Relaxed crystal structures

V3Mn4Ga (Im-3m), relaxed in r2SCAN:
{"group": "Im-3m", "cell": {"a": 5.997}, "sites": [["Ga", "2a", 0, 0, 0], ["V", "6b", 0, 0.5, 0.5], ["Mn", "8c", 0.25, 0.25, 0.25]]}

V3Fe4Ga (Im-3m), relaxed in r2SCAN:
{"group": "Im-3m", "cell": {"a": 5.877}, "sites": [["Ga", "2a", 0, 0, 0], ["V", "6b", 0, 0.5, 0.5], ["Fe", "8c", 0.25, 0.25, 0.25]]}

V2Mn3Ga (P-3m1), relaxed in r2SCAN:
{"group": "P-3m1", "cell": {"a": 4.245, "c": 5.211}, "sites": [["Ga", "1a", 0, 0, 0], ["Mn", "1b", 0, 0, 0.5], ["Mn", "2d", "1/3", "2/3", 0.1796], ["V", "2d", "1/3", "2/3", 0.6766]]}

V3Mn3RuGa (R-3m), relaxed in r2SCAN:
{"group": "R-3m", "cell": {"a": 8.49, "c": 5.174}, "sites": [["Ga", "3a", 0, 0, 0], ["Ru", "3b", 0, 0, 0.5], ["V", "9e", 0.5, 0, 0], ["Mn", "9d", 0.5, 0, 0.5]]}

Ga2V5S8 (P1), relaxed in r2SCAN:
{"group": "P1", "cell": {"a": 3.497, "b": 8.778, "c": 9.065, "alpha": 76.55, "beta": 82.74, "gamma": 88.72}, "sites": [["Ga", "1a", 0, 0, 0], ["Ga", "1a", 0.4789, 0.1203, 0.7876], ["V", "1a", 0.2382, 0.5574, 0.9027], ["V", "1a", 0.5386, 0.2325, 0.2958], ["V", "1a", 0.5554, 0.5687, 0.2121], ["V", "1a", 0.9287, 0.544, 0.5712], ["V", "1a", 0.933, 0.8779, 0.4953], ["S", "1a", 0.0081, 0.3999, 0.3681], ["S", "1a", 0.0492, 0.0593, 0.2349], ["S", "1a", 0.095, 0.7307, 0.0733], ["S", "1a", 0.3861, 0.3878, 0.7191], ["S", "1a", 0.4249, 0.0523, 0.5572], ["S", "1a", 0.4698, 0.7125, 0.4186], ["S", "1a", 0.6753, 0.3951, 0.0446], ["S", "1a", 0.8022, 0.7102, 0.7482]]}

Ga2V5S8 (P-1), no spin, relaxed in r2SCAN:
{"group": "P-1", "cell": {"a": 3.278, "b": 8.744, "c": 8.959, "alpha": 73.5, "beta": 82.05, "gamma": 89.3}, "sites": [["Ga", "2i", 0.2627, 0.5748, 0.8992], ["V", "1a", 0, 0, 0], ["V", "2i", 0.2824, 0.6373, 0.4206], ["V", "2i", 0.2936, 0.0014, 0.3629], ["S", "2i", 0.1448, 0.8442, 0.8187], ["S", "2i", 0.1861, 0.4923, 0.6789], ["S", "2i", 0.2504, 0.1819, 0.5063], ["S", "2i", 0.4242, 0.8429, 0.1653]]}

V3Mn4Ga (Im-3m), relaxed in PBEsol:
{"group": "Im-3m", "cell": {"a": 5.702}, "sites": [["Ga", "2a", 0, 0, 0], ["V", "6b", 0, 0.5, 0.5], ["Mn", "8c", 0.25, 0.25, 0.25]]}

V9Mn12InGa2 (I4/mmm), relaxed in r2SCAN:
{"group": "I4/mmm", "cell": {"a": 6.06, "c": 18.18}, "sites": [["In", "2a", 0, 0, 0], ["Ga", "4e", 0, 0, 0.3304], ["V", "2b", 0, 0, 0.5], ["V", "4e", 0, 0, 0.1682], ["V", "4c", 0, 0.5, 0], ["V", "8g", 0, 0.5, 0.1674], ["Mn", "16m", 0.2553, 0.2553, 0.0856], ["Mn", "8f", 0.25, 0.25, 0.25]]}
